Relaxed structures from a DFT study of a free-standing (110) film of 10 cation layers cut from rock salt (Fm-3m) MgO; 2×2 cell, with 2 × (O replaced by NH) on each face per 50 Å² cell

They can include metastable forms, forms that only their symmetry keeps from distorting, and reference structures, such as a clean host or a free molecule. Many lattices were held, and may come from another functional. Learned potentials proposed many of the starting structures, and made any amorphous part.

A film (4 H, 40 Mg, 4 N and 36 O atoms), relaxed in r2SCAN+rVV10:
84
Lattice="5.9211 0 0 0 8.3737 0 0 0 29.2" pbc="T T F"
H 2.175 0.022 7.01
H 5.136 4.208 7.01
N 1.518 0.021 7.793
N 4.478 4.208 7.793
O 4.438 0.02 8.006
O 1.477 4.207 8.006
Mg 4.458 2.034 8.064
Mg 1.497 2.194 8.064
Mg 1.498 6.221 8.064
Mg 4.458 6.381 8.064
Mg 0.047 0.02 9.318
Mg 3.008 4.207 9.318
Mg 2.978 0.02 9.382
O 0.026 2.098 9.42
O 2.987 2.129 9.42
Mg 0.017 4.207 9.382
O 0.026 6.315 9.42
O 2.987 6.285 9.42
O 1.506 0.019 10.883
O 4.463 0.019 10.91
Mg 1.507 2.118 10.924
Mg 4.467 2.106 10.924
O 1.502 4.206 10.91
O 4.467 4.206 10.883
Mg 1.507 6.293 10.924
Mg 4.467 6.305 10.924
Mg 0.024 0.018 12.363
Mg 2.987 0.018 12.373
O 0.026 2.111 12.381
O 2.986 2.112 12.382
Mg 0.027 4.205 12.373
Mg 2.985 4.205 12.363
O 0.026 6.299 12.382
O 2.986 6.298 12.381
O 1.506 0.018 13.855
O 4.467 0.018 13.862
Mg 1.506 2.111 13.866
Mg 4.467 2.11 13.867
O 1.507 4.204 13.862
O 4.467 4.205 13.855
Mg 1.507 6.297 13.867
Mg 4.467 6.298 13.866
Mg 0.027 0.018 15.334
Mg 2.988 0.016 15.335
O 0.027 2.111 15.339
O 2.987 2.11 15.346
Mg 0.027 4.203 15.335
Mg 2.987 4.204 15.334
O 0.027 6.297 15.346
O 2.987 6.298 15.339
O 1.507 0.017 16.819
O 4.468 0.017 16.82
Mg 1.506 2.11 16.828
Mg 4.47 2.11 16.837
O 1.507 4.204 16.82
O 4.468 4.204 16.819
Mg 1.509 6.297 16.837
Mg 4.467 6.297 16.828
Mg 0.026 0.023 18.277
Mg 2.987 0.011 18.277
O 0.03 2.111 18.29
O 2.987 2.111 18.317
Mg 0.026 4.198 18.277
Mg 2.987 4.21 18.277
O 0.026 6.297 18.317
O 2.991 6.298 18.29
O 1.506 0.003 19.78
O 4.466 0.033 19.781
Mg 1.515 2.111 19.817
O 1.506 4.22 19.781
O 4.466 4.189 19.78
Mg 4.475 6.298 19.818
Mg 4.445 2.111 19.883
Mg 1.485 6.298 19.883
Mg 0.034 0.097 21.137
Mg 0.034 4.125 21.137
Mg 2.995 4.284 21.137
Mg 2.995 8.312 21.137
O 0.055 2.111 21.194
O 3.015 6.298 21.194
N 2.975 2.112 21.408
N 0.014 6.299 21.408
H 2.313 2.112 22.188
H 5.277 6.299 22.19

A film (4 H, 40 Mg, 4 N and 36 O atoms), relaxed in r2SCAN+rVV10:
84
Lattice="5.9211 0 0 0 8.3737 0 0 0 29.1" pbc="T T F"
H 2.249 0 7.015
H 5.21 0 7.015
N 1.472 0 7.68
N 4.432 0 7.68
O 1.481 4.187 7.902
O 4.441 4.187 7.902
Mg 1.472 2.164 7.952
Mg 4.433 2.164 7.952
Mg 1.472 6.21 7.952
Mg 4.433 6.21 7.952
Mg 0.025 0 9.228
Mg 2.986 0 9.228
O 0.002 2.1 9.313
O 2.963 2.1 9.313
Mg 0 4.187 9.28
Mg 2.961 4.187 9.28
O 0.002 6.274 9.313
O 2.963 6.274 9.313
O 1.486 0 10.777
O 4.446 0 10.777
Mg 1.486 2.091 10.818
Mg 4.447 2.091 10.819
O 1.484 4.187 10.815
O 4.445 4.187 10.815
Mg 1.486 6.282 10.819
Mg 4.446 6.282 10.818
Mg 0.006 0 12.259
Mg 2.967 0 12.259
O 0.005 2.089 12.277
O 2.966 2.089 12.278
Mg 0.005 4.187 12.274
Mg 2.965 4.187 12.274
O 0.005 6.284 12.278
O 2.966 6.284 12.277
O 1.487 0 13.751
O 4.447 0 13.751
Mg 1.486 2.092 13.762
Mg 4.447 2.092 13.763
O 1.486 4.187 13.76
O 4.447 4.187 13.76
Mg 1.487 6.282 13.763
Mg 4.447 6.282 13.762
Mg 0.007 0 15.229
Mg 2.968 -0.001 15.229
O 0.007 2.093 15.235
O 2.967 2.092 15.241
Mg 0.007 4.186 15.234
Mg 2.967 4.187 15.234
O 0.007 6.281 15.241
O 2.967 6.281 15.235
O 1.487 0 16.714
O 4.447 0 16.714
Mg 1.486 2.093 16.723
Mg 4.449 2.093 16.732
O 1.487 4.187 16.716
O 4.447 4.187 16.716
Mg 1.489 6.28 16.732
Mg 4.446 6.28 16.723
Mg 0.005 0.005 18.172
O 0.01 2.093 18.185
O 2.967 2.093 18.213
Mg 0.005 4.181 18.173
Mg 2.966 4.192 18.173
O 0.006 6.28 18.213
O 2.971 6.28 18.185
Mg 2.966 8.368 18.172
O 4.447 0.015 19.675
Mg 1.495 2.093 19.713
O 1.486 4.202 19.676
O 4.447 4.171 19.676
Mg 4.456 6.28 19.713
O 1.486 8.358 19.675
Mg 4.427 2.093 19.778
Mg 1.466 6.28 19.777
Mg 0.015 0.078 21.032
Mg 0.015 4.108 21.033
Mg 2.975 4.265 21.033
Mg 2.976 8.294 21.032
O 0.036 2.093 21.089
O 2.996 6.28 21.089
N 2.956 2.093 21.304
N 5.916 6.28 21.304
H 2.296 2.093 22.085
H 5.254 6.28 22.083

A film (4 H, 40 Mg, 4 N and 36 O atoms), relaxed in r2SCAN+rVV10:
84
Lattice="5.9211 0 0 0 8.3737 0 0 0 29.4" pbc="T T F"
H 0.817 0.006 7.024
H 5.109 4.192 7.013
N 1.48 0.005 7.803
N 4.462 4.192 7.805
O 4.473 0.005 8.017
O 1.47 4.192 8.016
Mg 4.442 2.02 8.075
Mg 1.501 2.178 8.073
Mg 1.501 6.206 8.073
Mg 4.442 6.365 8.075
Mg 2.946 0.005 9.331
Mg 2.995 4.192 9.331
Mg 0.017 0.005 9.391
O 0.011 2.098 9.434
O 2.971 2.098 9.427
Mg 0.005 4.192 9.389
O 0.011 6.285 9.435
O 2.971 6.286 9.427
O 1.497 0.005 10.893
O 4.451 0.005 10.921
Mg 1.493 2.104 10.934
Mg 4.451 2.093 10.934
O 1.493 4.192 10.921
O 4.447 4.192 10.892
Mg 1.493 6.28 10.934
Mg 4.451 6.291 10.935
Mg 0.011 0.005 12.381
Mg 2.974 0.004 12.375
O 0.012 2.098 12.391
O 2.972 2.098 12.392
Mg 0.013 4.192 12.381
Mg 2.97 4.192 12.375
O 0.011 6.285 12.394
O 2.972 6.285 12.391
O 1.492 0.004 13.865
O 4.452 0.004 13.872
Mg 1.492 2.099 13.876
Mg 4.452 2.097 13.877
O 1.492 4.192 13.872
O 4.452 4.192 13.865
Mg 1.492 6.284 13.878
Mg 4.451 6.285 13.878
Mg 0.011 0.004 15.345
Mg 2.973 0.003 15.344
O 0.011 2.098 15.349
Mg 0.011 4.191 15.345
Mg 2.972 4.193 15.344
O 2.972 2.098 15.355
O 0.011 6.285 15.359
O 2.971 6.285 15.351
O 1.491 0.003 16.828
O 4.452 0.003 16.83
Mg 1.49 2.098 16.837
Mg 4.453 2.097 16.845
O 1.491 4.192 16.829
O 4.452 4.192 16.828
Mg 1.492 6.284 16.846
Mg 4.449 6.284 16.848
Mg 0.01 0.009 18.285
O 0.011 2.097 18.297
O 2.975 2.097 18.322
Mg 0.01 4.186 18.285
Mg 2.972 4.197 18.286
O 0.006 6.284 18.342
O 2.973 6.284 18.303
Mg 2.972 8.371 18.286
O 1.494 0.004 19.783
O 4.449 0.012 19.79
Mg 1.501 2.097 19.82
O 1.494 4.19 19.783
O 4.449 4.183 19.789
Mg 4.423 2.097 19.886
Mg 1.487 6.284 19.861
Mg 4.461 6.284 19.885
Mg 0.007 0.083 21.129
Mg 0.007 4.111 21.129
O 0.035 2.097 21.199
Mg 2.981 4.272 21.151
O 2.962 6.284 21.21
Mg 2.981 8.295 21.151
N 2.959 2.097 21.422
N 0.015 6.284 21.4
H 2.247 2.098 22.155
H 0.281 6.284 22.387
